Relaxed structures: Sr3GeO

One point defect at a time was put into Sr3GeO: O interstitial; Ge interstitial. The perfect cell has 30 atoms. Its lattice was held, and the atoms relaxed.

Sr3GeO (Imma), relaxed in r2SCAN+rVV10:
{"group": "Imma", "cell": {"a": 7.086, "b": 10.047, "c": 7.128}, "sites": [["Ge", "4e", 0, 0.25, 0.5044], ["O", "4a", 0, 0, 0], ["Sr", "4e", 0, 0.25, 0.061], ["Sr", "8g", 0.25, 0.0316, 0.75]]}

A neutral O interstitial in Sr3GeO (Imma), 30-atom cell, relaxed in r2SCAN:
31
Lattice="0 0 -7.1567 0 10.0943 0 10.6779 -5.0472 3.5784" pbc="T T T"
Sr 0.223 2.57 -7.011
Sr 1.975 -0.29 -5.648
Sr 1.519 5.434 -5.218
Sr 5.649 -0.033 -5.026
Sr 3.276 2.557 -3.923
Ge 7.201 -2.66 -3.772
Ge 7.116 2.561 -3.69
O 3.501 0.056 -3.642
O 3.541 5.106 -3.636
Sr 3.928 7.65 -3.342
O 6.242 -1.268 -2.786
Sr 8.474 -0.016 -2.224
Sr 1.51 0.004 -2.11
Sr 5.49 4.638 -2.05
Sr 9.069 5.058 -1.694
Sr 1.996 5.139 -1.627
Sr 5.013 0.395 -1.522
Sr 6.782 -2.445 -0.477
Ge 10.658 -2.566 -0.152
O 7.074 5.089 -0.107
Ge 3.536 7.581 -0.07
O 7.092 0.047 -0.023
Ge 10.608 2.6 -0.046
Ge 3.475 2.673 -0.031
Sr 7.322 2.538 0.197
Sr 9.178 -0.28 1.351
Sr 5.088 5.109 1.494
Sr 8.69 5.411 1.831
Sr 10.381 2.548 3.276
O 10.64 -5.015 3.475
O 10.617 0.038 3.475

A neutral O interstitial in Sr3GeO (Imma), 30-atom cell, relaxed in PBEsol:
31
Lattice="0 0 -7.0935 0 9.9971 0 10.5842 -4.9985 3.5468" pbc="T T T"
Sr 0.217 2.543 -6.949
Sr 1.957 -0.287 -5.596
Sr 1.505 5.382 -5.171
Sr 5.599 -0.032 -4.984
Sr 3.249 2.534 -3.887
Ge 7.143 -2.645 -3.746
Ge 7.054 2.542 -3.659
O 3.47 0.058 -3.608
O 3.508 5.057 -3.604
Sr 3.893 7.575 -3.311
O 6.183 -1.248 -2.758
Sr 8.401 -0.014 -2.204
Sr 1.5 0.003 -2.09
Sr 5.44 4.595 -2.03
Sr 8.985 5.01 -1.687
Sr 1.976 5.086 -1.613
Sr 4.968 0.398 -1.505
Sr 6.722 -2.424 -0.47
Ge 10.567 -2.546 -0.153
O 7.012 5.039 -0.108
Ge 3.502 7.505 -0.068
O 7.028 0.048 -0.022
Ge 10.512 2.579 -0.046
Ge 3.44 2.652 -0.025
Sr 7.262 2.515 0.193
Sr 9.094 -0.283 1.341
Sr 5.048 5.06 1.486
Sr 8.622 5.353 1.806
Sr 10.293 2.522 3.245
O 10.55 -4.968 3.444
O 10.523 0.036 3.445

A neutral O interstitial in Sr3GeO (Imma), 30-atom cell, relaxed in r2SCAN+rVV10:
31
Lattice="0 0 -7.1278 0 10.0474 0 10.6292 -5.0237 3.5639" pbc="T T T"
Sr 0.217 2.557 -6.987
Sr 1.962 -0.282 -5.62
Sr 1.514 5.402 -5.199
Sr 5.62 -0.036 -5.011
Sr 3.268 2.547 -3.904
Ge 7.172 -2.653 -3.761
Ge 7.082 2.551 -3.675
O 3.487 0.057 -3.626
O 3.524 5.083 -3.622
Sr 3.907 7.614 -3.333
O 6.214 -1.264 -2.776
Sr 8.438 -0.017 -2.211
Sr 1.509 0.004 -2.096
Sr 5.461 4.622 -2.039
Sr 9.023 5.034 -1.692
Sr 1.981 5.115 -1.626
Sr 4.99 0.394 -1.516
Sr 6.756 -2.435 -0.474
Ge 10.61 -2.552 -0.152
O 7.042 5.066 -0.108
Ge 3.518 7.547 -0.069
O 7.057 0.047 -0.024
Ge 10.561 2.588 -0.046
Ge 3.458 2.66 -0.029
Sr 7.284 2.528 0.192
Sr 9.132 -0.275 1.35
Sr 5.069 5.086 1.492
Sr 8.657 5.378 1.818
Sr 10.339 2.536 3.269
O 10.593 -4.992 3.462
O 10.567 0.037 3.462

A neutral Ge interstitial in Sr3GeO (Imma), 30-atom cell, relaxed in r2SCAN:
31
Lattice="0 0 -7.1567 0 10.0943 0 10.6779 -5.0472 3.5784" pbc="T T T"
O 0.048 5.09 -7.096
O 0.048 10.052 -7.096
Sr 0.362 2.524 -6.838
Sr 1.798 -0.353 -5.415
Sr 1.798 5.4 -5.415
Ge 6.222 -2.524 -4.271
O 3.502 0.027 -3.65
Sr 3.413 2.524 -3.706
O 3.502 5.021 -3.65
Ge 7.147 2.524 -3.634
Ge 0.063 7.571 -3.555
Ge 0.031 2.524 -3.37
Sr 3.406 7.571 -3.343
Ge 8.088 -2.524 -2.855
Sr 5.579 0.066 -2.144
Sr 5.579 4.981 -2.144
Sr 1.759 0.108 -1.804
Sr 1.759 4.939 -1.804
Sr 9.151 0.093 -1.448
Sr 9.151 4.955 -1.448
Sr 6.996 -2.524 -0.075
Ge 3.59 2.524 -0.1
Ge 3.47 7.571 -0.138
O 7.112 0.017 -0.01
O 7.112 5.03 -0.01
Sr 7.196 2.524 0.165
Sr 5.081 0.051 1.446
Sr 5.081 4.996 1.446
Sr 8.699 -0.297 2.116
Sr 8.699 5.344 2.116
Sr 10.49 2.524 3.272

A neutral Ge interstitial in Sr3GeO (Imma), 30-atom cell, relaxed in PBEsol:
31
Lattice="0 0 -7.0935 0 9.9971 0 10.5842 -4.9985 3.5468" pbc="T T T"
O 0.044 5.039 -7.035
O 0.044 9.956 -7.035
Sr 0.366 2.499 -6.773
Sr 1.782 -0.351 -5.366
Sr 1.782 5.349 -5.366
Ge 6.158 -2.499 -4.246
Sr 3.381 2.499 -3.673
O 3.473 0.024 -3.616
Ge 7.083 2.499 -3.601
O 3.473 4.975 -3.616
Ge 0.064 7.498 -3.515
Ge 0.03 2.499 -3.35
Sr 3.377 7.498 -3.31
Ge 8.029 -2.499 -2.816
Sr 5.535 0.058 -2.129
Sr 5.535 4.941 -2.129
Sr 1.742 0.106 -1.788
Sr 1.742 4.893 -1.788
Sr 9.069 0.096 -1.435
Sr 9.069 4.902 -1.435
Sr 6.93 -2.499 -0.076
Ge 3.562 2.499 -0.111
Ge 3.443 7.498 -0.126
O 7.049 0.017 -0.01
O 7.049 4.981 -0.01
Sr 7.131 2.499 0.165
Sr 5.037 0.056 1.433
Sr 5.037 4.943 1.433
Sr 8.621 -0.302 2.096
Sr 8.621 5.301 2.096
Sr 10.391 2.499 3.246

A neutral Ge interstitial in Sr3GeO (Imma), 30-atom cell, relaxed in r2SCAN+rVV10:
31
Lattice="0 0 -7.1278 0 10.0474 0 10.6292 -5.0237 3.5639" pbc="T T T"
O 0.044 5.063 -7.068
O 0.044 10.008 -7.068
Sr 0.361 2.512 -6.819
Sr 1.792 -0.34 -5.394
Sr 1.792 5.364 -5.394
Ge 6.192 -2.512 -4.261
Sr 3.408 2.512 -3.672
O 3.49 0.024 -3.633
Ge 7.109 2.512 -3.619
O 3.49 5 -3.633
Ge 0.059 7.536 -3.538
Ge 0.034 2.512 -3.358
Sr 3.383 7.536 -3.336
Ge 8.045 -2.512 -2.838
Sr 5.556 0.052 -2.132
Sr 5.556 4.972 -2.132
Sr 1.75 0.103 -1.797
Sr 1.75 4.921 -1.797
Sr 9.113 0.092 -1.443
Sr 9.113 4.931 -1.443
Sr 6.965 -2.512 -0.071
Ge 3.575 2.512 -0.103
Ge 3.454 7.536 -0.137
O 7.081 0.016 -0.009
O 7.081 5.007 -0.009
Sr 7.16 2.512 0.153
Sr 5.057 0.058 1.443
Sr 5.057 4.965 1.443
Sr 8.657 -0.291 2.102
Sr 8.657 5.315 2.102
Sr 10.442 2.512 3.265
